Relaxed structures from a DFT study of the coincidence interface of Ru(0001) with two sheets of graphene

They can include metastable forms and reference structures, such as a clean host or a free molecule. Learned potentials proposed many of the starting structures, and made any amorphous part.

A slab (C64Ru51), relaxed in r2SCAN+rVV10 with the first 32 atoms held:
115
Lattice="9.4387 2.3355 0 -6.7419 7.0064 0 0 0 24.1784" pbc="T T F"
C 0.007 0.005 18.192
C 2.367 0.589 18.192
C 4.726 1.173 18.192
C -0.33 1.367 18.192
C -1.678 1.756 18.192
C 7.086 1.756 18.192
C 2.03 1.951 18.192
C 0.681 2.34 18.192
C 4.389 2.535 18.192
C 3.041 2.924 18.192
C -2.016 3.119 18.192
C 6.749 3.119 18.192
C -3.364 3.508 18.192
C 5.401 3.508 18.192
C 0.344 3.703 18.192
C -1.004 4.092 18.192
C 2.704 4.286 18.192
C 1.355 4.676 18.192
C -3.701 4.87 18.192
C 5.063 4.87 18.192
C -5.049 5.26 18.192
C 3.715 5.26 18.192
C -1.341 5.454 18.192
C -2.69 5.843 18.192
C 1.018 6.038 18.192
C -0.33 6.427 18.192
C -5.386 6.622 18.192
C 3.378 6.622 18.192
C 2.03 7.011 18.192
C -3.027 7.206 18.192
C -0.667 7.79 18.192
C 1.693 8.374 18.192
Ru 0.674 1.563 5.586
Ru 3.378 1.562 5.58
Ru 6.07 1.554 5.577
Ru -3.365 3.894 5.573
Ru -0.669 3.9 5.573
Ru 2.039 3.897 5.577
Ru 4.731 3.903 5.586
Ru 7.427 3.898 5.573
Ru -4.717 6.241 5.577
Ru -2.013 6.226 5.586
Ru 0.687 6.233 5.576
Ru 3.375 6.237 5.576
Ru 2.027 8.563 5.576
Ru -0.675 0.787 7.621
Ru 2.029 0.782 7.628
Ru -2.016 3.119 7.629
Ru 0.673 3.121 7.62
Ru 3.377 3.12 7.628
Ru 6.081 3.125 7.62
Ru -3.362 5.446 7.62
Ru -0.667 5.446 7.621
Ru 2.036 5.452 7.622
Ru 4.734 5.459 7.621
Ru -2.014 7.79 7.628
Ru 0.676 7.785 7.622
Ru 3.376 7.796 7.622
Ru 0.682 1.561 9.769
Ru 3.378 1.562 9.764
Ru 6.076 1.555 9.769
Ru -3.319 3.876 9.773
Ru -0.708 3.869 9.773
Ru 2.035 3.902 9.769
Ru 4.726 3.897 9.769
Ru 7.419 3.946 9.773
Ru -4.719 6.235 9.769
Ru -2.016 6.233 9.769
Ru 0.701 6.214 9.762
Ru 3.384 6.259 9.762
Ru 2.004 8.56 9.762
Ru 2.07 0.748 11.818
Ru -0.695 0.784 11.793
Ru 0.675 3.119 11.795
Ru 3.327 3.101 11.818
Ru 6.078 3.124 11.795
Ru -3.361 5.449 11.795
Ru -0.653 5.43 11.793
Ru 2.103 5.475 11.808
Ru 4.741 5.478 11.793
Ru 0.662 7.716 11.808
Ru -2.005 7.842 11.818
Ru 3.323 7.843 11.808
C 2.366 0.589 14.845
C 4.727 1.172 14.845
C 3.378 1.562 14.843
C 3.041 2.925 14.845
C 2.366 5.648 14.837
C 2.03 7.011 14.834
C 0.681 7.402 14.837
C 3.042 7.984 14.837
C 0.009 0.007 14.858
C 1.019 0.98 14.862
C -1.676 1.759 14.876
C 7.089 1.758 14.86
C 5.741 2.146 14.863
C 0.68 2.345 14.867
C -0.668 2.733 14.877
C 8.101 2.732 14.862
C 1.691 3.316 14.863
C -3.363 3.504 14.876
C 5.405 3.506 14.867
C 4.054 3.896 14.862
C -1.008 4.093 14.876
C -2.355 4.478 14.877
C 6.415 4.48 14.877
C 1.353 4.677 14.86
C 0.003 5.067 14.862
C -5.049 5.257 14.86
C 3.716 5.256 14.858
C -2.693 5.841 14.867
C -4.04 6.23 14.863
C 4.727 6.228 14.862
C -0.333 6.428 14.858
C -1.681 6.816 14.862

A slab (C64Ru52), relaxed in r2SCAN+rVV10 with the first 32 atoms held:
116
Lattice="9.4387 2.3355 0 -6.7419 7.0064 0 0 0 24.1784" pbc="T T F"
C 2.306 0.574 18.192
C 0.958 0.963 18.192
C 4.666 1.158 18.192
C 3.317 1.547 18.192
C 7.025 1.742 18.192
C 5.677 2.131 18.192
C 0.621 2.326 18.192
C 9.385 2.326 18.192
C -0.728 2.715 18.192
C 8.037 2.715 18.192
C 2.98 2.91 18.192
C 1.632 3.299 18.192
C 5.34 3.493 18.192
C 3.991 3.883 18.192
C -1.065 4.077 18.192
C 7.699 4.077 18.192
C -2.413 4.467 18.192
C 6.351 4.467 18.192
C 1.295 4.661 18.192
C -0.054 5.05 18.192
C 3.654 5.245 18.192
C 2.306 5.634 18.192
C -2.75 5.829 18.192
C 6.014 5.829 18.192
C -4.099 6.218 18.192
C 4.666 6.218 18.192
C -0.391 6.413 18.192
C -1.739 6.802 18.192
C 1.969 6.997 18.192
C 0.621 7.386 18.192
C 4.329 7.581 18.192
C 2.98 7.97 18.192
Ru -1.402 1.547 5.387
Ru 1.294 1.547 5.386
Ru 3.991 1.547 5.386
Ru -2.75 3.883 5.386
Ru -0.054 3.883 5.386
Ru 2.643 3.882 5.386
Ru 5.34 3.882 5.387
Ru -4.099 6.218 5.386
Ru -1.402 6.219 5.386
Ru 1.295 6.218 5.386
Ru 3.992 6.218 5.386
Ru -0.054 8.554 5.387
Ru 2.643 8.553 5.386
Ru -0.055 0.769 7.433
Ru 2.643 0.769 7.432
Ru -1.403 3.104 7.433
Ru 1.294 3.104 7.432
Ru 3.992 3.103 7.433
Ru 6.688 3.104 7.434
Ru -2.75 5.44 7.432
Ru -0.054 5.44 7.432
Ru 2.644 5.439 7.432
Ru 5.34 5.439 7.433
Ru -1.402 7.776 7.433
Ru 1.295 7.776 7.433
Ru 3.992 7.775 7.432
Ru -1.403 1.547 9.582
Ru 1.293 1.545 9.579
Ru 3.99 1.545 9.58
Ru -2.751 3.885 9.58
Ru -0.055 3.884 9.579
Ru 2.643 3.881 9.579
Ru 5.34 3.882 9.582
Ru -4.099 6.218 9.578
Ru -1.403 6.22 9.579
Ru 1.296 6.219 9.579
Ru 3.994 6.218 9.579
Ru -0.053 8.554 9.582
Ru 2.645 8.553 9.58
Ru -0.057 0.77 11.628
Ru 2.637 0.768 11.628
Ru -1.405 3.112 11.625
Ru 1.288 3.105 11.619
Ru 3.986 3.098 11.625
Ru 6.688 3.104 11.632
Ru -2.748 5.446 11.628
Ru -0.05 5.445 11.619
Ru 2.646 5.434 11.619
Ru 5.341 5.436 11.628
Ru -1.399 7.778 11.628
Ru 1.303 7.774 11.625
Ru 3.995 7.77 11.628
C 2.307 0.576 14.846
C 4.666 1.158 14.847
C 7.024 1.74 14.847
C 9.385 2.326 14.847
C 6.688 3.104 14.825
C 5.339 3.495 14.847
C 7.701 4.077 14.847
C -3.762 4.855 14.843
C -2.75 5.827 14.846
C 6.014 5.829 14.847
C -5.447 6.608 14.843
C -3.087 7.191 14.843
C 4.327 7.581 14.846
C -0.389 1.353 14.859
C 1.971 1.939 14.89
C 0.623 2.327 14.903
C 4.328 2.523 14.858
C 2.981 2.912 14.903
C -2.074 3.103 14.858
C 0.285 3.687 14.936
C -1.063 4.075 14.903
C 2.643 4.274 14.936
C 5.001 4.858 14.859
C 3.652 5.247 14.903
C -1.401 5.437 14.89
C 0.956 6.022 14.936
C -0.391 6.41 14.903
C 3.314 6.608 14.89
C 1.966 6.996 14.903
C -0.729 7.773 14.859
C 1.63 8.358 14.858
C 1.295 4.661 14.957

A slab (C64Ru52), relaxed in r2SCAN+rVV10 with the first 32 atoms held:
116
Lattice="9.4387 2.3355 0 -6.7419 7.0064 0 0 0 24.1784" pbc="T T F"
C 2.339 0.589 18.192
C 0.99 0.978 18.192
C 4.698 1.173 18.192
C 3.35 1.562 18.192
C 7.058 1.757 18.192
C 5.71 2.146 18.192
C 0.653 2.341 18.192
C 9.418 2.341 18.192
C -0.695 2.73 18.192
C 8.069 2.73 18.192
C 3.013 2.925 18.192
C 1.664 3.314 18.192
C 5.372 3.508 18.192
C 4.024 3.898 18.192
C -1.032 4.092 18.192
C 7.732 4.092 18.192
C -2.381 4.482 18.192
C 6.384 4.482 18.192
C 1.327 4.676 18.192
C -0.021 5.065 18.192
C 3.687 5.26 18.192
C 2.339 5.649 18.192
C -2.718 5.844 18.192
C 6.047 5.844 18.192
C -4.066 6.233 18.192
C 4.698 6.233 18.192
C -0.358 6.428 18.192
C -1.707 6.817 18.192
C 2.002 7.012 18.192
C 0.653 7.401 18.192
C 4.361 7.596 18.192
C 3.013 7.985 18.192
Ru 0.99 0.978 5.332
Ru 3.687 0.979 5.332
Ru -3.055 3.314 5.332
Ru -0.359 3.314 5.332
Ru 2.338 3.314 5.332
Ru 5.035 3.314 5.332
Ru 7.732 3.314 5.332
Ru -4.403 5.649 5.332
Ru -1.707 5.649 5.332
Ru 0.99 5.649 5.332
Ru 3.687 5.649 5.332
Ru -0.358 7.985 5.332
Ru 2.339 7.984 5.332
Ru -1.707 2.535 7.379
Ru 0.99 2.535 7.378
Ru 3.687 2.536 7.379
Ru 6.384 2.536 7.379
Ru 9.081 2.535 7.378
Ru -3.056 4.871 7.379
Ru -0.359 4.87 7.378
Ru 2.339 4.87 7.379
Ru 5.035 4.871 7.38
Ru -4.403 7.206 7.378
Ru -1.707 7.207 7.378
Ru 0.991 7.206 7.378
Ru 3.687 7.206 7.379
Ru 0.99 0.978 9.524
Ru 3.686 0.98 9.525
Ru -3.056 3.314 9.528
Ru -0.359 3.312 9.525
Ru 2.337 3.312 9.526
Ru 5.036 3.314 9.528
Ru 7.734 3.313 9.526
Ru 0.99 5.648 9.525
Ru 3.687 5.649 9.528
Ru -4.404 5.651 9.526
Ru -1.708 5.65 9.525
Ru -0.357 7.986 9.525
Ru 2.341 7.985 9.525
Ru -1.71 2.536 11.574
Ru 0.984 2.535 11.574
Ru 3.689 2.538 11.574
Ru 6.391 2.534 11.572
Ru 9.084 2.53 11.574
Ru -3.058 4.878 11.572
Ru -0.364 4.872 11.567
Ru 2.334 4.865 11.572
Ru 5.035 4.871 11.578
Ru -4.401 7.212 11.574
Ru -1.703 7.211 11.567
Ru 0.993 7.201 11.567
Ru 3.688 7.203 11.574
C 2.339 0.587 14.82
C -0.358 1.368 14.818
C 2.002 1.951 14.818
C 0.654 2.342 14.82
C 9.416 2.341 14.82
C 4.36 2.533 14.835
C 3.013 2.925 14.823
C -2.042 3.12 14.835
C 6.719 3.118 14.835
C 5.372 3.507 14.825
C 7.732 4.093 14.823
C 2.675 4.289 14.835
C -3.727 4.87 14.835
C 5.035 4.871 14.805
C 3.686 5.261 14.825
C 6.048 5.844 14.825
C -5.415 6.622 14.818
C 3.349 6.624 14.835
C 4.361 7.595 14.823
C 4.698 1.17 14.876
C 7.055 1.756 14.876
C 0.318 3.705 14.863
C -1.03 4.093 14.876
C 1.328 4.679 14.876
C -1.368 5.454 14.908
C -2.716 5.842 14.876
C 0.99 6.04 14.908
C -0.358 6.428 14.927
C 1.999 7.013 14.876
C -3.054 7.204 14.863
C -0.697 7.789 14.908
C 1.662 8.375 14.863

A slab (C64Ru52), relaxed in r2SCAN+rVV10 with the first 32 atoms held:
116
Lattice="9.4387 2.3355 0 -6.7419 7.0064 0 0 0 24.1784" pbc="T T F"
C 2.332 0.582 18.192
C 0.984 0.972 18.192
C 4.692 1.166 18.192
C 3.343 1.555 18.192
C 7.051 1.75 18.192
C 5.703 2.139 18.192
C 0.647 2.334 18.192
C 9.411 2.334 18.192
C -0.702 2.723 18.192
C 8.063 2.723 18.192
C 3.006 2.918 18.192
C 1.658 3.307 18.192
C 5.366 3.502 18.192
C 4.017 3.891 18.192
C -1.039 4.086 18.192
C 7.726 4.086 18.192
C -2.387 4.475 18.192
C 6.377 4.475 18.192
C 1.321 4.669 18.192
C -0.028 5.059 18.192
C 3.68 5.253 18.192
C 2.332 5.643 18.192
C -2.724 5.837 18.192
C 6.04 5.837 18.192
C -4.073 6.226 18.192
C 4.692 6.226 18.192
C -0.365 6.421 18.192
C -1.713 6.81 18.192
C 1.995 7.005 18.192
C 0.647 7.394 18.192
C 4.355 7.589 18.192
C 3.006 7.978 18.192
Ru 0.455 0.709 5.343
Ru -0.893 3.045 5.342
Ru 1.804 3.045 5.343
Ru 4.501 3.045 5.343
Ru 7.197 3.045 5.343
Ru -4.938 5.38 5.342
Ru -2.241 5.381 5.342
Ru 0.456 5.381 5.343
Ru 3.153 5.38 5.342
Ru 5.849 5.381 5.342
Ru -3.59 7.716 5.343
Ru -0.893 7.716 5.343
Ru 1.804 7.716 5.343
Ru 0.455 2.267 7.388
Ru 3.153 2.266 7.389
Ru 5.849 2.266 7.39
Ru 8.545 2.267 7.389
Ru -3.589 4.602 7.388
Ru -0.892 4.603 7.388
Ru 1.805 4.602 7.388
Ru 4.501 4.602 7.388
Ru 7.197 4.602 7.389
Ru -4.938 6.937 7.388
Ru -2.241 6.938 7.389
Ru 0.456 6.938 7.39
Ru 3.152 6.938 7.388
Ru 0.454 0.708 9.535
Ru -0.894 3.047 9.535
Ru 1.805 3.044 9.534
Ru 4.502 3.045 9.537
Ru 7.197 3.046 9.538
Ru -4.938 5.379 9.535
Ru -2.243 5.382 9.536
Ru 0.457 5.382 9.536
Ru 3.155 5.38 9.535
Ru 5.849 5.383 9.536
Ru -3.591 7.714 9.536
Ru -0.893 7.716 9.539
Ru 1.805 7.715 9.538
Ru 0.453 2.269 11.575
Ru 3.149 2.26 11.579
Ru 5.848 2.265 11.586
Ru 8.541 2.27 11.583
Ru -3.589 4.606 11.587
Ru -0.888 4.608 11.58
Ru 1.809 4.597 11.578
Ru 4.505 4.597 11.585
Ru 7.198 4.609 11.582
Ru -4.947 6.936 11.583
Ru -2.243 6.938 11.585
Ru 0.46 6.937 11.585
Ru 3.153 6.933 11.586
C 5.719 2.064 14.826
C 8.081 2.647 14.85
C 6.732 3.037 14.836
C -2.37 4.397 14.84
C 6.394 4.398 14.835
C -3.719 4.788 14.804
C 5.044 4.788 14.822
C -4.055 6.152 14.825
C 4.707 6.151 14.811
C -5.403 6.542 14.84
C 3.358 6.541 14.819
C -1.697 6.734 14.831
C -3.045 7.126 14.837
C 0.662 7.317 14.832
C -0.686 7.708 14.83
C 3.023 7.903 14.827
C 1.675 8.292 14.834
C 1.002 0.898 14.893
C -0.346 1.285 14.893
C 3.359 1.482 14.87
C 2.012 1.871 14.91
C 4.37 2.455 14.854
C -0.684 2.646 14.907
C -2.033 3.035 14.859
C 1.673 3.232 14.928
C 0.325 3.62 14.925
C 4.032 3.817 14.857
C 2.683 4.206 14.89
C -0.013 4.981 14.891
C -1.36 5.37 14.853
C 2.346 5.567 14.864
C 0.998 5.955 14.867

A slab (C64Ru53), relaxed in r2SCAN+rVV10 with the first 32 atoms held:
117
Lattice="9.4387 2.3355 0 -6.7419 7.0064 0 0 0 24.1784" pbc="T T F"
C -0.325 1.361 18.192
C -1.673 1.75 18.192
C 2.035 1.945 18.192
C 0.686 2.334 18.192
C 4.394 2.529 18.192
C 3.046 2.918 18.192
C -2.01 3.113 18.192
C 6.754 3.113 18.192
C -3.359 3.502 18.192
C 5.406 3.502 18.192
C 0.349 3.697 18.192
C -0.999 4.086 18.192
C 2.709 4.281 18.192
C 1.361 4.67 18.192
C -3.696 4.864 18.192
C 5.069 4.864 18.192
C -5.044 5.254 18.192
C 3.72 5.254 18.192
C -1.336 5.448 18.192
C -2.684 5.838 18.192
C 1.024 6.032 18.192
C -0.325 6.421 18.192
C -5.381 6.616 18.192
C 3.383 6.616 18.192
C -6.73 7.005 18.192
C 2.035 7.005 18.192
C -3.022 7.2 18.192
C -4.37 7.589 18.192
C -0.662 7.784 18.192
C -2.01 8.173 18.192
C 1.698 8.368 18.192
C 0.349 8.757 18.192
Ru -0.559 1.101 4.927
Ru 2.135 1.107 4.937
Ru -1.915 3.435 4.927
Ru 0.782 3.442 4.927
Ru 3.476 3.434 4.937
Ru 6.18 3.433 4.937
Ru -3.255 5.77 4.937
Ru -0.569 5.773 4.937
Ru 2.139 5.77 4.932
Ru 4.829 5.781 4.931
Ru -1.912 8.109 4.941
Ru 0.783 8.115 4.937
Ru 3.475 8.105 4.932
Ru 0.781 0.324 6.986
Ru -0.564 2.66 6.976
Ru 2.131 2.659 6.968
Ru 4.828 2.661 6.99
Ru 7.527 2.661 6.968
Ru -4.609 4.995 6.986
Ru -1.911 4.994 6.968
Ru 0.786 4.993 6.986
Ru 3.481 4.995 6.986
Ru 6.179 4.998 6.985
Ru -3.261 7.329 6.99
Ru -0.563 7.331 6.991
Ru 2.132 7.331 6.986
Ru -0.568 1.107 9.134
Ru 2.128 1.107 9.123
Ru -1.908 3.44 9.133
Ru 0.783 3.434 9.134
Ru 3.473 3.435 9.125
Ru 6.183 3.441 9.122
Ru -3.254 5.77 9.126
Ru -0.565 5.769 9.124
Ru 2.131 5.778 9.121
Ru 4.826 5.772 9.12
Ru -1.913 8.109 9.122
Ru 0.783 8.118 9.127
Ru 3.484 8.108 9.122
Ru 0.787 0.317 11.179
Ru -0.564 2.661 11.182
Ru 2.117 2.662 11.188
Ru 7.535 2.673 11.188
Ru 4.829 2.8 11.212
Ru -4.594 4.998 11.18
Ru -1.907 4.981 11.188
Ru 0.789 5.004 11.179
Ru 3.474 4.981 11.18
Ru 6.169 4.998 11.178
Ru -3.38 7.263 11.214
Ru -0.449 7.265 11.217
Ru 2.121 7.344 11.181
Ru -1.921 8.123 12.956
C 1.1 0.937 14.835
C -0.246 1.327 14.817
C 2.103 1.914 14.846
C -0.583 2.689 14.807
C 8.184 2.69 14.836
C -1.931 3.079 14.817
C 6.842 3.087 14.848
C 1.775 3.274 14.834
C 0.429 3.662 14.818
C -2.268 4.439 14.836
C 6.497 4.443 14.834
C 0.093 5.022 14.839
C 3.453 1.524 14.885
C 5.83 2.112 14.888
C 4.472 2.504 14.881
C 4.134 3.869 14.864
C 2.788 4.249 14.851
C -3.619 4.829 14.854
C 5.147 4.833 14.853
C -1.254 5.402 14.852
C 2.452 5.609 14.853
C 1.106 5.997 14.859
C -3.963 6.183 14.868
C 4.81 6.193 14.852
C -5.304 6.579 14.855
C 3.463 6.582 14.858
C -1.591 6.766 14.891
C -2.949 7.158 14.884
C 0.779 7.356 14.871
C -0.573 7.746 14.887
C 3.126 7.943 14.854
C 1.779 8.332 14.856

A slab (C64Ru54), relaxed in r2SCAN+rVV10 with the first 32 atoms held:
118
Lattice="9.4387 2.3355 0 -6.7419 7.0064 0 0 0 24.1784" pbc="T T F"
C 2.339 0.587 18.192
C 0.99 0.976 18.192
C 4.698 1.171 18.192
C 3.35 1.56 18.192
C 7.058 1.755 18.192
C 5.71 2.144 18.192
C 0.653 2.338 18.192
C 9.418 2.338 18.192
C -0.695 2.728 18.192
C 8.069 2.728 18.192
C 3.013 2.922 18.192
C 1.665 3.311 18.192
C 5.373 3.506 18.192
C 4.024 3.895 18.192
C -1.032 4.09 18.192
C 7.732 4.09 18.192
C -2.381 4.479 18.192
C 6.384 4.479 18.192
C 1.328 4.674 18.192
C -0.021 5.063 18.192
C 3.687 5.258 18.192
C 2.339 5.647 18.192
C -2.718 5.842 18.192
C 6.047 5.842 18.192
C -4.066 6.231 18.192
C 4.698 6.231 18.192
C -0.358 6.425 18.192
C -1.706 6.815 18.192
C 2.002 7.009 18.192
C 0.653 7.399 18.192
C 4.361 7.593 18.192
C 3.013 7.982 18.192
Ru 3.798 1.174 4.641
Ru -0.25 3.512 4.646
Ru 2.45 3.511 4.635
Ru 5.145 3.518 4.647
Ru -4.292 5.849 4.648
Ru -1.603 5.846 4.645
Ru 1.102 5.844 4.644
Ru 3.789 5.85 4.647
Ru -0.247 8.183 4.649
Ru 1.099 1.179 4.651
Ru -2.945 3.507 4.651
Ru 7.837 3.507 4.654
Ru 2.442 8.179 4.654
Ru -0.248 0.398 6.705
Ru -1.599 2.733 6.707
Ru 1.1 2.737 6.682
Ru 3.794 2.733 6.693
Ru 6.49 2.731 6.696
Ru -2.946 5.068 6.706
Ru -0.247 5.071 6.701
Ru 2.451 5.067 6.68
Ru 5.144 5.068 6.693
Ru -4.292 7.403 6.686
Ru -1.597 7.402 6.702
Ru 1.099 7.401 6.692
Ru 3.798 7.401 6.705
Ru 1.113 1.188 8.823
Ru 3.802 1.178 8.834
Ru -2.945 3.502 8.84
Ru -0.247 3.516 8.822
Ru 2.449 3.513 8.845
Ru 5.139 3.511 8.838
Ru 7.84 3.509 8.834
Ru -4.292 5.85 8.834
Ru -1.598 5.842 8.834
Ru 1.11 5.845 8.843
Ru -0.25 8.177 8.831
Ru 2.449 8.171 8.83
Ru 3.792 5.85 8.854
Ru -0.154 0.411 10.895
Ru 1.1 2.741 10.887
Ru 3.79 2.722 10.893
Ru -1.589 2.812 10.931
Ru -2.969 5.053 10.901
Ru -0.246 5.057 10.896
Ru 2.455 5.053 10.906
Ru 5.141 5.076 10.911
Ru -4.285 7.425 10.892
Ru -1.597 7.393 10.898
Ru 3.866 7.38 10.933
Ru 6.368 2.672 10.951
Ru 0.995 7.337 10.96
Ru 7.742 3.507 12.693
Ru 2.355 8.152 12.78
C 3.875 2.082 14.799
C 2.528 2.473 14.818
C 6.225 2.659 14.848
C 4.882 3.055 14.82
C 2.191 3.833 14.821
C 0.843 4.222 14.843
C -4.209 4.418 14.805
C 4.55 4.417 14.819
C 3.204 4.802 14.815
C -1.853 5.004 14.817
C -3.203 5.392 14.79
C 5.558 5.394 14.826
C 0.501 5.581 14.834
C -0.843 5.974 14.815
C 2.867 6.16 14.836
C 1.515 6.545 14.846
C -3.538 6.756 14.787
C -4.88 7.149 14.832
C 3.882 7.137 14.824
C -1.182 7.336 14.803
C -2.53 7.728 14.786
C -0.18 8.306 14.849
C -0.84 0.925 14.895
C 1.52 1.503 14.853
C 0.176 1.899 14.89
C -2.533 2.681 14.859
C -0.166 3.257 14.88
C -1.517 3.648 14.869
C 7.24 3.644 14.887
C -5.887 6.17 14.863
C 1.174 7.912 14.861
C 2.195 8.891 14.9

A slab (C64Ru51), relaxed in r2SCAN+rVV10 with the first 32 atoms held:
115
Lattice="9.4387 2.3355 0 -6.7419 7.0064 0 0 0 24.1784" pbc="T T F"
C -0.33 1.349 18.192
C 2.029 1.933 18.192
C 0.681 2.322 18.192
C 4.389 2.517 18.192
C 3.041 2.906 18.192
C -2.016 3.101 18.192
C 6.749 3.101 18.192
C 5.4 3.49 18.192
C 0.344 3.685 18.192
C -1.004 4.074 18.192
C 7.76 4.074 18.192
C 2.704 4.269 18.192
C 1.355 4.658 18.192
C -3.701 4.852 18.192
C 5.063 4.852 18.192
C 3.715 5.242 18.192
C -1.342 5.436 18.192
C -2.69 5.826 18.192
C 6.075 5.826 18.192
C 1.018 6.02 18.192
C -0.33 6.409 18.192
C -5.387 6.604 18.192
C 3.378 6.604 18.192
C 2.029 6.993 18.192
C -3.027 7.188 18.192
C -4.375 7.577 18.192
C 4.389 7.577 18.192
C -0.667 7.772 18.192
C -2.016 8.161 18.192
C 1.692 8.356 18.192
C 0.344 8.745 18.192
C 2.704 9.329 18.192
Ru 0.672 1.545 6.444
Ru 3.378 1.544 6.442
Ru 6.07 1.533 6.436
Ru -3.363 3.88 6.435
Ru -0.668 3.878 6.435
Ru 2.041 3.881 6.436
Ru 4.732 3.886 6.444
Ru 7.422 3.88 6.435
Ru -4.719 6.224 6.436
Ru -2.012 6.207 6.444
Ru 0.685 6.215 6.432
Ru 3.375 6.218 6.432
Ru 2.028 8.546 6.432
Ru -0.676 0.769 8.482
Ru 2.026 0.768 8.488
Ru -2.016 3.101 8.484
Ru 0.677 3.098 8.487
Ru 3.381 3.103 8.488
Ru 6.074 3.106 8.487
Ru -3.359 5.434 8.487
Ru -0.666 5.427 8.482
Ru 2.033 5.433 8.47
Ru 4.733 5.443 8.482
Ru -2.016 7.768 8.488
Ru 0.676 7.771 8.47
Ru 3.379 7.776 8.47
Ru 0.659 1.543 10.624
Ru 3.378 1.544 10.608
Ru 6.079 1.545 10.605
Ru -0.693 3.847 10.626
Ru -3.324 3.874 10.626
Ru 2.026 3.882 10.605
Ru 4.737 3.899 10.624
Ru 7.408 3.917 10.626
Ru -4.713 6.211 10.605
Ru -2.004 6.196 10.624
Ru 0.695 6.204 10.602
Ru 3.38 6.232 10.602
Ru 2.013 8.544 10.602
Ru 2.041 0.739 12.65
Ru 0.714 3.029 12.727
Ru 3.349 3.104 12.65
Ru 5.996 3.108 12.727
Ru 8.706 3.079 12.686
Ru -0.616 5.391 12.686
Ru 2.07 5.434 12.662
Ru -3.319 5.501 12.727
Ru 4.74 5.504 12.686
Ru 0.658 7.738 12.662
Ru -1.999 7.795 12.65
Ru 3.36 7.808 12.662
C -1.659 1.734 14.679
C -0.655 2.723 14.68
C -1.011 4.093 14.679
C 6.416 4.447 14.68
C -2.369 4.468 14.68
C 6.061 5.811 14.679
C 0.683 2.339 14.899
C 8.12 2.721 14.89
C 5.414 3.48 14.899
C 1.347 4.669 14.929
C -0.013 5.063 14.89
C -2.706 5.819 14.899
C 4.723 6.19 14.89
C 2.029 6.993 14.942
C 4.383 7.564 14.929
C 0.358 8.746 14.929
C 1.026 0.967 14.977
C 3.378 1.544 15.009
C 5.753 2.13 14.955
C 3.043 2.906 14.988
C 1.683 3.308 14.955
C 4.053 3.869 14.977
C 3.72 5.224 14.973
C 2.363 5.629 14.954
C -4.044 6.201 14.955
C -0.348 6.414 14.973
C -1.688 6.803 14.977
C -6.722 7.006 14.973
C 0.681 7.387 14.954
C -4.376 7.58 14.988
C 3.045 7.964 14.954
C -2.017 8.159 14.988

A slab (C64Ru51), relaxed in r2SCAN+rVV10 with the first 32 atoms held:
115
Lattice="9.4387 2.3355 0 -6.7419 7.0064 0 0 0 24.1784" pbc="T T F"
C 0.007 0.005 18.192
C 2.367 0.589 18.192
C 4.726 1.173 18.192
C -0.33 1.367 18.192
C -1.678 1.756 18.192
C 7.086 1.756 18.192
C 2.03 1.951 18.192
C 0.681 2.34 18.192
C 4.389 2.535 18.192
C 3.041 2.924 18.192
C -2.016 3.119 18.192
C 6.749 3.119 18.192
C -3.364 3.508 18.192
C 5.401 3.508 18.192
C 0.344 3.703 18.192
C -1.004 4.092 18.192
C 2.704 4.286 18.192
C 1.355 4.676 18.192
C -3.701 4.87 18.192
C 5.063 4.87 18.192
C -5.049 5.26 18.192
C 3.715 5.26 18.192
C -1.341 5.454 18.192
C -2.69 5.843 18.192
C 1.018 6.038 18.192
C -0.33 6.427 18.192
C -5.386 6.622 18.192
C 3.378 6.622 18.192
C 2.03 7.011 18.192
C -3.027 7.206 18.192
C -0.667 7.79 18.192
C 1.693 8.374 18.192
Ru -2.06 2.283 6.207
Ru 0.633 2.277 6.2
Ru 3.323 2.278 6.215
Ru 6.025 2.275 6.206
Ru 8.718 2.27 6.206
Ru -3.415 4.619 6.202
Ru -0.714 4.613 6.199
Ru 1.98 4.619 6.197
Ru 4.687 4.617 6.206
Ru -4.762 6.945 6.199
Ru 0.632 6.943 6.214
Ru -2.067 6.956 6.205
Ru 3.333 6.952 6.205
Ru -0.71 1.505 8.246
Ru 1.975 1.504 8.247
Ru -2.056 3.841 8.241
Ru 3.323 3.835 8.245
Ru -0.716 6.165 8.249
Ru 4.684 6.171 8.244
Ru 3.322 8.502 8.249
Ru 4.681 1.5 8.258
Ru 0.633 3.836 8.257
Ru 6.03 3.836 8.255
Ru -3.417 6.18 8.253
Ru 1.976 6.158 8.252
Ru 0.63 8.505 8.257
Ru -2.051 2.292 10.383
Ru 0.635 2.325 10.407
Ru 3.325 2.284 10.394
Ru 6.033 2.289 10.386
Ru 8.721 2.271 10.39
Ru -3.402 4.631 10.369
Ru -0.672 4.595 10.402
Ru 1.948 4.582 10.402
Ru 4.688 4.612 10.37
Ru -4.784 6.939 10.379
Ru 0.639 6.933 10.398
Ru 3.336 6.939 10.364
Ru -2.08 6.955 10.386
Ru -0.696 1.515 12.408
Ru 1.956 1.488 12.407
Ru 4.676 1.475 12.443
Ru 3.368 3.825 12.43
Ru -2.04 3.89 12.436
Ru -0.697 6.165 12.428
Ru 4.699 6.174 12.388
Ru 0.622 8.54 12.437
Ru 3.282 8.453 12.432
Ru 6.029 3.856 12.47
Ru -3.455 6.194 12.463
Ru 1.982 6.152 12.47
C 5.978 5.771 14.648
C 4.619 6.173 14.593
C 5.629 2.08 14.658
C 5.291 3.447 14.657
C 3.915 3.83 14.712
C -2.442 4.4 14.679
C 6.322 4.402 14.715
C 3.591 5.19 14.66
C 2.237 5.577 14.737
C -2.799 5.783 14.668
C -0.436 6.35 14.674
C -1.783 6.754 14.661
C 1.929 6.95 14.669
C 0.578 7.343 14.665
C 4.285 7.551 14.697
C -2.139 8.129 14.69
C 0.259 8.708 14.704
C -4.14 6.194 14.766
C 2.947 7.951 14.756
C 3.254 1.516 14.942
C -1.102 4.014 14.898
C -0.098 4.989 14.906
C 8.008 2.669 14.98
C 2.911 2.872 14.98
C 7.671 4.018 14.962
C 1.231 4.61 14.998
C -4.484 7.553 15.007
C 2.609 9.294 15.044
C -0.768 2.661 15.075
C 1.575 3.263 15.14
C 0.915 0.922 15.174
C 0.575 2.285 15.214
